Relaxed point defects in LaGaTe2 (Cmcm)

Each is one defect in a periodic cell, named by the atoms that it adds and removes. Nearby atoms may have rearranged, and its site needn't be the most stable one. Unless it was free, the lattice is the bulk crystal's, which may come from another functional.

One Ga vacancy (Ga11La12Te24), relaxed in r2SCAN+rVV10:
47
Lattice="8.9658 0 4.4345 8.9658 0 -8.869 20.1731 13.2029 -13.3035" pbc="T T T"
Ga 29.14 12.942 -19.587
Te 26.916 11.122 -18.895
Ga 33.623 12.609 -18.851
La 22.417 8.741 -16.607
Ga 33.64 12.653 -14.46
Te 20.175 7.86 -14.41
Te 24.674 7.856 -14.413
Te 22.392 11.136 -14.368
Te 26.894 11.095 -14.408
Te 31.386 11.097 -14.425
Ga 24.639 12.652 -14.37
Ga 29.138 12.767 -14.402
Te 17.924 5.346 -12.214
La 17.91 8.709 -12.202
La 22.434 8.722 -12.2
La 26.9 8.726 -12.173
La 15.695 4.516 -9.98
La 20.163 4.513 -9.982
Te 24.654 7.823 -9.984
Te 15.676 7.855 -9.978
Te 20.168 7.863 -9.989
Te 22.395 11.119 -10.011
Te 26.92 11.124 -9.941
Ga 29.132 12.977 -9.193
Te 11.167 2.083 -7.763
Te 13.468 5.4 -7.76
Te 17.937 5.364 -7.751
Te 22.412 5.365 -7.767
La 17.932 8.724 -7.78
La 22.411 8.717 -7.784
Ga 13.42 0.639 -7.731
Te 15.701 2.132 -7.747
La 11.218 4.489 -5.579
La 15.678 4.496 -5.518
La 20.192 4.491 -5.515
Te 20.176 7.868 -5.541
Ga 8.962 0.424 -3.619
Ga 13.476 0.637 -3.363
Te 15.731 2.076 -3.351
Ga 4.479 0.536 -3.328
Te 6.715 2.112 -3.336
Te 11.193 2.128 -3.346
Te 13.425 5.381 -3.333
Te 17.931 5.368 -3.329
La 15.669 4.466 -1.147
Te 11.209 2.118 1.122
Ga 8.967 0.425 1.426
